Relaxed structures from a DFT study of an O vacancy near the interface of amorphous HfO2 on amorphous InGaZn4O7

They can include metastable forms and reference structures, such as a clean host or a free molecule. Learned potentials proposed many of the starting structures, and made any amorphous part.

A periodic cell (Ga11Hf40In11O156Zn44, charge +2), relaxed in HSE06:
262
Lattice="11 0 0 0 11 0 0 0 26.5684" pbc="T T T"
O 4.387 8.61 0.114
O 10.957 7.095 0.533
O 2.959 6.454 0.633
In 1.459 2.493 0.855
O 6.764 8.929 0.906
O 9.713 9.463 0.875
Zn 0.149 10.765 1.039
Zn 7.32 7.062 1.082
O 6.156 5.503 1.328
Zn 5.905 1.765 1.404
O 1.3 4.456 1.448
Zn 2.84 8.349 1.382
O 1.857 9.948 1.461
O 5.176 10.956 1.473
In 7.977 10.466 1.554
O 10.854 1.542 2.027
Zn 4.401 5.989 1.964
Zn 3.331 0.053 2.088
Zn 10.168 7.877 2.165
O 7.791 1.377 2.297
O 2.604 1.82 2.469
Zn 5.508 9.149 2.478
O 5.367 3.159 2.606
O 8.881 4.048 2.659
Zn 6.891 4.284 2.688
Ga 9.285 2.288 2.77
O 8.431 7.175 2.766
O 4.202 7.795 2.845
Zn 1.476 5.145 3.192
O 3.443 5.407 3.634
O 0.115 6.477 3.643
O 7.058 9.902 3.569
Zn 0.963 1.765 3.725
In 3.709 3.152 3.741
O 10.23 9.134 3.935
O 4.028 10.543 3.924
In 9.028 5.616 4.073
Zn 5.818 0.202 4.389
O 1.695 3.475 4.393
Zn 8.188 8.551 4.351
O 9.913 1.784 4.519
Ga 3.607 7.081 4.534
O 7.08 4.739 4.614
O 2.183 8.356 4.694
Ga 0.392 7.917 4.763
Zn 10.053 10.862 4.808
O 4.955 2.014 5.1
Ga 2.768 10.067 5.106
O 1.297 0.309 5.175
Zn 6.314 3.284 5.571
O 8.157 7.096 5.643
O 4.979 7.375 5.709
O 9.991 4.889 5.818
Zn 1.005 4.596 5.853
Zn 6.428 6.094 5.908
Zn 9.532 2.992 6.092
O 2.287 5.955 6.324
O 8.985 10.309 6.322
O 6.149 10.805 6.378
O 10.954 7.801 6.524
Zn 4.582 1.06 6.749
Ga 1.129 1.343 6.727
Zn 5.442 8.967 6.703
O 7.802 2.337 6.832
O 3.59 9.925 6.77
O 0.402 2.99 6.939
O 5.476 4.581 6.958
Ga 7.761 0.443 7.056
In 9.395 6.451 7.238
Zn 3.738 5.285 7.438
Zn 10.386 9.441 7.481
O 2.758 1.237 7.604
O 10.997 0.351 7.801
Zn 1.593 7.151 7.766
O 7.842 5.361 8.235
O 5.294 1.958 8.402
O 6.353 8.225 8.364
Ga 2.684 10.429 8.376
In 6.679 3.563 8.467
O 1.463 9 8.505
Zn 0.707 4.037 8.639
O 10.988 5.857 8.652
O 2.668 4.147 8.818
O 7.64 0.11 8.92
O 3.402 6.785 8.913
O 9.524 8.135 8.87
Zn 3.466 2.439 9.091
Zn 5.718 0.392 9.441
Zn 4.554 8.247 9.39
Ga 0.142 1.032 9.505
O 4.175 10.155 9.536
In 6.653 6.32 9.639
In 7.864 9.123 9.57
O 1.796 0.272 9.922
O 10.922 2.75 9.859
O 5.415 4.663 10.108
Ga 10.201 6.492 10.227
O 7.552 3.069 10.407
In 0.632 9.422 10.363
In 3.436 5.329 10.459
O 10.058 10.857 10.47
Zn 8.095 1.24 10.738
O 3.85 2.006 10.943
O 8.393 6.373 10.88
O 5.719 7.698 10.851
O 0.309 7.594 11.199
O 6.236 0.665 11.3
Zn 8.549 4.392 11.421
O 10.437 4.966 11.45
Zn 5.716 2.678 11.453
In 3.565 10.931 11.507
Zn 0.485 3.353 11.583
O 8.068 9.207 11.634
O 2.237 4.368 11.9
O 1.829 9.781 12.11
O 3.536 6.643 12.231
Zn 2.001 7.865 12.309
Zn 9.46 10.46 12.278
Zn 2.726 2.485 12.471
Zn 8.116 7.446 12.582
Ga 5.012 7.705 12.601
O 4.728 9.545 12.608
Zn 6.582 10.246 12.585
O 8.576 1.161 12.711
O 0.788 2.011 12.978
Zn 10.947 5.731 13.124
O 5.623 3.217 13.359
O 8.336 4.124 13.4
O 6.411 6.805 13.423
O 3.667 0.885 13.455
Zn 2.752 5.25 13.635
Zn 1.155 10.836 13.751
Ga 8.848 2.467 13.908
Zn 6.518 4.856 13.914
O 9.436 6.783 13.931
O 1.352 6.964 13.861
O 10.242 9.892 13.894
O 7.146 9.416 14.275
O 2.799 3.259 14.355
Zn 10.801 8.119 14.486
O 10.817 4.416 14.641
Zn 4.104 10.171 14.556
Hf 4.524 2.318 14.78
O 4.485 8.114 14.776
O 2.193 9.58 14.937
Hf 0.876 2.676 15.011
O 9.815 1.913 15.327
Hf 8.732 10.118 15.371
O 1.216 0.802 15.504
Hf 9.205 5.347 15.493
O 3.007 5.703 15.515
Hf 6.432 7.762 15.527
O 7.182 5.819 15.594
Hf 2.584 7.664 15.615
O 4.859 0.651 15.927
O 4.951 3.76 16.12
O 8.487 8.257 16.15
O 8.166 3.745 16.187
O 7.65 0.57 16.26
O 0.652 7.808 16.252
O 10.316 9.937 16.562
O 1.706 3.315 16.778
Hf 1.361 10.323 16.915
O 5.359 6.618 17.029
O 5.939 9.13 16.98
Hf 3.277 4.622 17.204
Hf 8.755 2.071 17.279
O 9.787 6.026 17.264
O 2.906 8.836 17.287
Hf 6.534 4.716 17.405
Hf 5.922 0.094 17.586
Hf 10.161 8.032 17.588
O 1.989 0.776 18.068
O 10.184 3.494 18.127
O 10.243 1.01 18.231
Hf 4.516 7.975 18.23
O 7.269 2.963 18.341
O 2.957 6.298 18.303
Hf 0.893 2.341 18.535
O 4.848 4.32 18.532
O 7.596 5.815 18.744
O 0.312 9.493 18.686
O 7.632 0.447 18.77
O 8.727 8.736 18.898
O 4.816 9.953 18.91
O 5.147 1.527 19.177
O 2.309 3.861 19.16
Hf 9.431 5.061 19.248
O 0.362 7.012 19.346
Hf 9.429 10.628 19.558
O 5.645 7.486 19.852
Hf 4.183 3.262 20.107
Hf 1.831 5.73 20.096
Hf 7.188 2.016 20.296
Hf 7.666 7.762 20.318
Hf 1.094 8.804 20.407
Hf 4.374 0.006 20.514
O 0.63 2.03 20.532
O 8.593 3.662 20.459
O 2.419 10.349 20.543
O 2.78 7.593 20.643
O 10.924 4.728 20.698
O 8.98 1.157 20.778
O 8.983 6.447 20.899
O 5.889 3.423 21.109
O 10.892 10.376 21.072
O 3.346 1.686 21.16
O 3.541 4.986 21.179
O 8.374 9.549 21.256
O 6.203 0.504 21.352
Hf 10.002 2.73 21.599
Hf 4.697 7.427 21.696
Hf 1.594 0.733 21.845
O 4.712 9.489 21.873
O 10.958 8.003 22.066
O 6.718 8.029 22.166
O 1.4 5.951 22.297
Hf 10.21 5.916 22.462
O 5.749 5.907 22.629
O 7.84 2.519 22.668
Hf 6.575 10.08 22.732
O 10.838 1.175 22.934
Hf 9.889 9.865 22.858
O 1.734 3.251 22.966
Hf 6.555 4.085 22.966
O 1.646 9.725 22.991
Hf 2.948 4.68 23.133
O 10.3 3.965 23.185
O 8.271 5.502 23.399
O 3.566 7.293 23.363
Hf 1.534 7.712 23.466
O 8.287 10.892 23.547
O 4.624 3.5 23.626
O 2.359 0.995 23.779
O 8.842 8.271 23.779
Hf 7.114 7.087 24.091
O 5.735 0.584 24.189
Hf 0.546 2.465 24.498
O 10.954 6.716 24.458
O 6.045 8.883 24.488
Hf 7.758 1.511 24.651
O 10.794 9.661 24.732
Hf 4.059 1.895 24.846
O 2.453 5.684 24.838
Zn 9.147 4.142 24.888
O 7.198 3.59 24.951
Hf 1.85 10.429 24.997
O 9.546 2.098 25.09
O 5.608 6.117 25.249
O 2.149 8.41 25.278
Hf 3.915 7.152 25.459
O 2.405 2.898 25.604
Hf 9.855 8.087 25.638
O 3.675 0.029 25.737
O 10.99 4.098 25.723
O 8.198 6.985 25.896
O 0.819 0.876 26.043
Hf 5.56 10.17 26.048
Zn 5.915 4.396 26.245
O 7.294 0.354 26.288
O 5.146 2.584 26.348
Hf 1.099 5.624 26.389

A periodic cell (Ga11Hf40In11O156Zn44, charge +1, net moment 1 μB), relaxed in HSE06:
262
Lattice="11 0 0 0 11 0 0 0 26.5684" pbc="T T T"
O 4.433 8.656 0.031
O 2.989 6.495 0.582
O 10.976 7.158 0.564
In 1.474 2.595 0.831
O 6.795 8.996 0.874
O 9.716 9.53 0.915
Zn 0.118 10.861 1.011
Zn 7.338 7.127 1.091
O 1.891 10.043 1.216
O 6.166 5.573 1.321
Zn 2.863 8.417 1.275
Zn 5.9 1.837 1.429
O 1.325 4.547 1.449
O 5.192 0.012 1.483
In 7.974 10.54 1.565
Zn 4.385 6 1.912
Zn 3.324 0.111 2.042
O 10.845 1.633 2.003
Zn 10.145 7.924 2.193
O 7.785 1.454 2.294
O 2.604 1.887 2.444
Zn 5.539 9.197 2.423
O 5.355 3.259 2.607
O 8.855 4.131 2.694
Zn 6.878 4.386 2.713
O 4.229 7.853 2.74
Ga 9.274 2.375 2.761
O 8.402 7.242 2.793
Zn 1.447 5.188 3.223
O 3.427 5.472 3.609
O 7.025 9.956 3.568
Zn 0.959 1.841 3.689
In 3.692 3.222 3.737
O 0.06 6.462 3.693
O 10.254 9.134 3.937
O 3.93 10.556 3.912
In 8.991 5.691 4.137
Zn 5.716 0.205 4.371
O 1.688 3.524 4.426
Ga 3.698 7.163 4.417
Zn 8.161 8.633 4.408
O 9.909 1.849 4.492
O 7.035 4.851 4.646
O 2.168 8.303 4.565
Zn 10.085 10.914 4.697
Ga 0.38 7.899 4.797
O 1.234 0.29 5.046
O 4.946 2.051 5.041
Ga 2.694 10.022 5.092
Zn 6.293 3.34 5.499
O 8.206 7.164 5.687
O 5.013 7.388 5.652
Zn 0.917 4.589 5.929
O 9.933 4.895 5.875
Zn 9.465 3.001 6.089
Zn 6.453 6.115 6.09
O 8.858 10.402 6.108
O 5.956 10.833 6.368
O 2.157 5.916 6.506
Ga 1.126 1.296 6.619
O 10.994 7.864 6.58
Zn 5.309 8.967 6.745
Zn 4.605 1.274 6.774
O 7.683 2.376 6.765
O 3.298 9.557 6.785
Ga 7.625 0.465 6.934
O 0.345 2.897 6.938
O 5.304 4.469 6.931
In 9.384 6.491 7.33
Zn 10.098 9.487 7.33
O 2.784 1.127 7.389
Zn 3.622 5.186 7.503
O 0.146 0.149 7.694
Zn 1.769 7.406 7.705
O 7.578 5.447 8.037
O 6.298 8.273 8.345
Ga 2.575 10.366 8.337
In 6.525 3.578 8.451
O 5.157 1.958 8.558
O 7.646 0.182 8.743
Zn 0.583 3.819 8.722
O 10.644 5.526 8.74
O 9.354 8.324 8.751
O 3.459 6.775 8.91
O 1.458 8.957 8.86
O 2.544 4.016 8.991
Zn 3.254 2.233 9.244
Ga 0.165 0.832 9.408
Zn 4.588 8.258 9.419
Zn 5.731 0.404 9.537
O 4.147 10.164 9.455
In 6.681 6.348 9.66
O 1.974 0.656 9.764
O 10.634 2.498 9.809
In 7.668 9.247 9.778
O 5.308 4.759 10.101
In 10.885 8.866 10.296
O 7.311 3.007 10.445
O 10.047 10.808 10.393
Zn 8.227 1.26 10.47
In 3.269 5.393 10.474
Ga 10.224 5.835 10.478
O 8.382 6.024 10.906
O 5.988 7.893 10.851
O 0.467 7.046 11.088
O 6.853 10.891 11.078
O 3.951 1.86 11.19
In 3.212 10.786 11.298
Zn 5.51 3.193 11.406
O 8.884 8.79 11.482
Zn 8.375 4.168 11.673
O 10.392 4.461 11.711
Zn 10.712 2.526 11.768
O 1.502 9.713 11.897
O 2.272 4.514 12.133
O 3.659 6.746 12.125
Zn 2.021 7.869 12.169
Zn 9.326 10.526 12.275
O 9.041 1.517 12.383
Zn 2.639 2.618 12.402
O 4.489 9.581 12.416
Zn 8.267 7.31 12.557
Ga 5.101 7.818 12.56
Zn 6.282 10.623 12.873
O 0.98 1.715 12.974
Zn 0.541 5.409 13.063
O 5.154 3.875 13.224
O 6.507 6.949 13.417
O 8.171 4.064 13.6
Zn 3.49 5.086 13.6
Zn 0.996 10.745 13.696
O 5.003 0.732 13.801
O 1.379 7.091 13.8
O 9.531 6.646 13.888
O 10.165 9.924 13.919
Ga 8.422 2.256 14.054
Zn 6.463 5.013 14.083
O 7.198 9.545 14.222
O 2.914 2.817 14.388
Zn 10.737 8.064 14.372
Zn 4.105 10.111 14.411
O 10.974 4.311 14.611
O 4.526 8.127 14.651
O 2.269 9.652 14.793
Hf 4.758 2.369 14.903
Hf 0.934 2.563 15.031
O 9.741 1.883 15.336
Hf 9.29 5.223 15.34
O 3.07 5.685 15.403
Hf 2.582 7.659 15.435
Hf 8.75 10.227 15.435
Hf 6.513 7.854 15.495
O 1.085 0.7 15.557
O 7.308 5.94 15.627
O 5.168 4.049 16.011
O 0.679 7.973 16.181
O 8.461 8.36 16.15
O 8.164 3.785 16.28
O 7.62 0.625 16.376
O 4.768 1.222 16.493
O 1.799 3.276 16.746
O 10.27 9.982 16.687
O 5.857 9.286 16.877
Hf 1.357 10.243 16.903
O 5.463 6.735 17.022
O 9.821 6.029 17.088
Hf 3.346 4.655 17.171
O 2.956 8.819 17.151
Hf 8.784 2.132 17.354
Hf 6.645 4.825 17.416
Hf 10.157 8.002 17.541
Hf 5.95 0.231 17.685
O 1.987 0.68 18.094
O 10.284 3.531 18.134
Hf 4.569 8.106 18.145
O 2.948 6.291 18.245
O 10.279 1.048 18.299
O 7.342 3.078 18.442
Hf 0.976 2.307 18.507
O 4.907 4.345 18.48
O 0.427 9.348 18.7
O 7.746 5.984 18.784
O 7.687 0.556 18.871
O 8.782 8.77 18.91
O 4.857 10.013 18.968
O 2.383 3.862 19.124
Hf 9.615 5.162 19.205
O 0.212 6.758 19.194
O 5.239 1.597 19.307
Hf 9.439 10.678 19.6
O 5.651 7.517 19.811
Hf 1.854 5.732 20.038
Hf 4.252 3.304 20.091
Hf 7.712 7.707 20.248
Hf 7.28 2.127 20.4
O 0.746 2.052 20.514
O 8.717 3.752 20.501
Hf 1.182 8.918 20.463
Hf 4.468 0.072 20.593
O 2.768 7.602 20.605
O 2.5 10.404 20.648
O 0.028 4.712 20.729
O 9.072 1.231 20.843
O 9.057 6.475 20.944
O 5.934 3.555 21.116
O 10.95 10.449 21.072
O 3.43 1.75 21.217
O 3.532 4.997 21.181
O 8.43 9.596 21.282
O 6.292 0.549 21.411
Hf 10.152 2.815 21.554
Hf 4.743 7.463 21.664
Hf 1.668 0.826 21.909
O 4.812 9.511 21.881
O 0.019 8.045 22.054
O 6.792 8.011 22.115
O 1.422 5.98 22.316
Hf 10.244 5.95 22.482
O 5.742 5.967 22.639
O 7.768 2.561 22.677
Hf 6.73 10.049 22.669
O 1.701 3.197 22.891
Hf 9.988 9.938 22.884
O 10.879 1.205 22.956
Hf 6.545 4.152 23.004
Hf 2.902 4.65 23.105
O 1.603 9.778 23.052
O 10.319 4.003 23.205
O 3.604 7.431 23.348
O 8.29 5.539 23.433
Hf 1.573 7.742 23.478
O 4.615 3.548 23.63
O 8.356 10.94 23.562
O 2.413 1.01 23.841
O 8.899 8.326 23.782
Hf 7.166 7.142 24.091
O 5.755 0.671 24.241
Hf 0.528 2.505 24.514
O 10.979 6.77 24.486
O 6.148 8.958 24.453
Hf 7.761 1.557 24.625
O 2.467 5.744 24.78
O 10.798 9.754 24.812
Hf 4.091 1.94 24.866
Zn 9.151 4.193 24.904
O 7.204 3.63 24.98
O 9.55 2.161 25.101
Hf 1.877 10.465 25.095
O 5.657 6.161 25.235
O 2.145 8.425 25.307
Hf 3.957 7.181 25.407
O 2.405 2.997 25.559
O 0 4.164 25.741
Hf 9.879 8.153 25.662
O 3.714 0.095 25.784
O 8.224 7.048 25.908
Hf 5.609 10.238 26.009
O 0.827 0.975 26.051
O 7.324 0.42 26.293
Zn 5.938 4.446 26.264
O 5.118 2.667 26.394
Hf 1.116 5.705 26.365

A periodic cell (Ga11Hf40In11O156Zn44, charge +1, net moment 1 μB), relaxed in HSE06:
262
Lattice="11 0 0 0 11 0 0 0 26.5684" pbc="T T T"
O 4.395 8.622 0.121
O 10.959 7.106 0.532
O 2.964 6.475 0.647
In 1.49 2.5 0.851
O 6.784 8.956 0.9
O 9.735 9.484 0.876
Zn 0.185 10.771 1.05
Zn 7.346 7.09 1.085
O 6.187 5.53 1.313
Zn 5.924 1.787 1.399
Zn 2.871 8.362 1.419
O 1.313 4.462 1.463
O 1.873 9.951 1.535
In 7.999 10.495 1.541
O 5.189 10.976 1.483
O 10.89 1.563 2.022
Zn 4.433 6.005 1.95
Zn 3.353 0.064 2.131
Zn 10.191 7.9 2.166
O 7.831 1.407 2.277
O 2.65 1.852 2.466
Zn 5.545 9.168 2.483
O 5.409 3.215 2.568
O 8.916 4.084 2.666
Zn 6.931 4.342 2.697
Ga 9.321 2.325 2.757
O 8.456 7.201 2.764
O 4.262 7.799 2.853
Zn 1.511 5.15 3.213
O 3.486 5.412 3.618
O 0.144 6.484 3.643
O 7.09 9.931 3.567
Zn 1.01 1.797 3.714
In 3.766 3.187 3.732
O 10.273 9.141 3.943
O 4.056 10.546 3.961
In 9.076 5.651 4.096
Zn 8.21 8.573 4.345
Zn 5.844 0.214 4.399
O 1.754 3.488 4.423
O 9.957 1.825 4.5
O 7.132 4.821 4.624
Ga 3.697 7.062 4.552
O 2.235 8.322 4.657
Zn 10.095 10.9 4.746
Ga 0.437 7.92 4.759
O 5.057 2.043 5.029
O 1.32 0.285 5.102
Ga 2.797 10.036 5.129
Zn 6.407 3.323 5.529
O 8.292 7.148 5.65
O 5.088 7.376 5.705
O 10.058 4.9 5.834
Zn 1.057 4.594 5.91
Zn 9.57 3.007 6.097
Zn 6.545 6.101 6.067
O 8.96 10.414 6.245
O 2.369 5.973 6.298
O 6.103 10.855 6.409
O 0.082 7.838 6.556
Ga 1.2 1.314 6.658
Zn 5.428 8.988 6.728
Zn 4.691 1.266 6.752
O 7.809 2.391 6.8
O 3.491 9.675 6.813
O 0.44 2.937 6.938
O 5.401 4.495 6.876
Ga 7.735 0.514 7.029
In 9.48 6.471 7.272
Zn 10.299 9.484 7.343
O 2.867 1.195 7.431
Zn 3.726 5.21 7.492
Zn 1.939 7.418 7.562
O 0.181 0.215 7.738
O 7.669 5.528 8.016
O 6.406 8.34 8.376
Ga 2.75 10.46 8.395
O 5.268 1.994 8.481
In 6.539 3.678 8.488
Zn 0.652 3.865 8.732
O 10.75 5.597 8.726
O 1.638 8.988 8.677
O 9.596 8.318 8.826
O 7.697 0.222 8.899
O 2.61 4.09 8.859
O 3.476 6.806 8.868
Zn 3.335 2.322 9.174
Zn 4.581 8.296 9.43
Zn 5.745 0.457 9.539
Ga 0.243 0.868 9.463
In 6.688 6.433 9.614
In 7.904 9.238 9.592
O 4.239 10.206 9.565
O 2.026 0.605 9.819
O 10.707 2.537 9.808
O 5.369 4.859 9.957
In 0.329 8.999 10.223
O 7.415 3.207 10.405
Ga 10.216 6.029 10.398
O 10.17 10.694 10.393
Zn 8.203 1.435 10.517
In 3.393 5.368 10.454
O 8.403 6.288 10.893
O 5.83 7.828 10.863
O 3.926 2.043 11.021
O 0.33 7.235 11.223
O 6.481 0.72 11.334
Zn 5.745 2.608 11.546
In 3.407 10.957 11.507
Zn 8.352 4.374 11.647
O 10.341 4.62 11.623
Zn 10.785 2.725 11.741
O 8.151 9.253 11.657
O 1.662 9.744 11.897
O 2.245 4.501 11.952
O 3.58 6.739 12.188
Zn 9.478 10.643 12.222
O 9.149 1.61 12.274
Zn 2.028 7.907 12.272
Zn 2.65 2.638 12.386
Zn 8.149 7.468 12.566
Ga 5.042 7.781 12.585
O 4.699 9.613 12.559
Zn 6.573 10.261 12.582
O 0.92 1.836 13.005
Zn 0.099 5.642 13.098
O 5.514 3.334 13.343
O 6.427 6.865 13.422
O 3.685 0.9 13.454
O 8.235 4.119 13.578
Zn 2.831 5.269 13.643
Zn 1.098 10.865 13.708
O 1.361 7.03 13.84
Ga 8.462 2.279 13.943
O 9.473 6.745 13.863
O 10.175 9.952 13.86
Zn 6.429 4.916 13.985
O 7.092 9.477 14.289
O 2.757 3.256 14.365
Zn 10.754 8.137 14.414
Zn 4.112 10.226 14.543
O 10.876 4.433 14.662
O 4.481 8.16 14.75
Hf 4.484 2.328 14.76
O 2.183 9.634 14.84
Hf 0.842 2.659 15.015
O 9.73 1.948 15.302
Hf 9.19 5.299 15.409
Hf 8.694 10.188 15.364
O 3.002 5.748 15.513
Hf 2.566 7.716 15.526
Hf 6.421 7.795 15.53
O 1.127 0.795 15.556
O 7.168 5.862 15.613
O 4.83 0.687 15.957
O 4.941 3.795 16.107
O 8.464 8.296 16.104
O 0.633 7.932 16.209
O 8.141 3.807 16.289
O 7.621 0.567 16.363
O 10.242 9.988 16.584
O 1.716 3.29 16.777
Hf 1.308 10.299 16.894
O 5.344 6.626 17.035
O 5.91 9.138 16.992
Hf 3.272 4.628 17.189
O 9.771 6.044 17.19
O 2.89 8.832 17.231
Hf 8.752 2.107 17.271
Hf 6.535 4.74 17.418
Hf 10.101 8.04 17.525
Hf 5.889 0.107 17.607
O 1.948 0.726 18.088
O 10.207 3.519 18.124
Hf 4.477 7.976 18.217
O 10.201 1.034 18.268
O 2.945 6.287 18.329
O 7.236 2.931 18.358
Hf 0.892 2.32 18.526
O 4.835 4.317 18.531
O 0.278 9.457 18.67
O 7.616 5.84 18.764
O 7.57 0.395 18.859
O 8.706 8.712 18.893
O 4.77 9.944 18.92
O 5.106 1.522 19.187
O 2.302 3.847 19.162
Hf 9.482 5.102 19.223
O 0.31 6.946 19.336
Hf 9.385 10.624 19.555
O 5.617 7.476 19.844
Hf 4.173 3.255 20.102
Hf 1.825 5.716 20.093
Hf 7.188 2.015 20.303
Hf 7.647 7.729 20.3
O 8.609 3.67 20.43
Hf 1.062 8.794 20.387
Hf 4.352 0 20.522
O 0.627 2.03 20.532
O 2.397 10.332 20.545
O 2.748 7.592 20.644
O 10.924 4.715 20.718
O 8.975 1.152 20.802
O 8.978 6.443 20.916
O 5.88 3.425 21.11
O 10.876 10.369 21.062
O 3.325 1.68 21.164
O 3.535 4.989 21.183
O 8.355 9.54 21.259
O 6.175 0.512 21.371
Hf 9.999 2.744 21.581
Hf 4.682 7.422 21.686
Hf 1.577 0.725 21.835
O 4.699 9.48 21.88
O 10.949 8.005 22.062
O 6.703 8.02 22.158
O 1.392 5.955 22.308
Hf 10.208 5.912 22.461
O 5.738 5.907 22.628
O 7.834 2.53 22.664
Hf 6.572 10.071 22.716
Hf 9.874 9.87 22.845
O 10.836 1.174 22.939
O 1.731 3.273 22.979
Hf 6.545 4.09 22.962
O 1.642 9.731 22.988
Hf 2.949 4.697 23.141
O 10.291 3.96 23.191
O 8.264 5.505 23.409
O 3.555 7.282 23.361
Hf 1.527 7.721 23.459
O 8.277 10.896 23.543
O 4.62 3.505 23.626
O 2.361 1.005 23.768
O 8.831 8.28 23.778
Hf 7.106 7.092 24.088
O 5.729 0.595 24.198
Hf 0.541 2.474 24.493
O 10.951 6.727 24.458
O 6.041 8.893 24.487
Hf 7.755 1.52 24.639
O 10.791 9.665 24.72
Hf 4.061 1.897 24.839
Zn 9.143 4.148 24.889
O 2.454 5.687 24.859
O 7.192 3.595 24.95
Hf 1.848 10.44 24.977
O 9.542 2.104 25.095
O 5.599 6.128 25.247
O 2.152 8.425 25.271
Hf 3.908 7.168 25.464
O 2.403 2.903 25.598
Hf 9.856 8.095 25.631
O 3.67 0.033 25.737
O 10.988 4.109 25.73
O 8.198 6.995 25.891
O 0.827 0.874 26.044
Hf 5.561 10.185 26.048
Zn 5.917 4.406 26.248
O 7.292 0.375 26.286
O 5.136 2.595 26.346
Hf 1.1 5.628 26.405
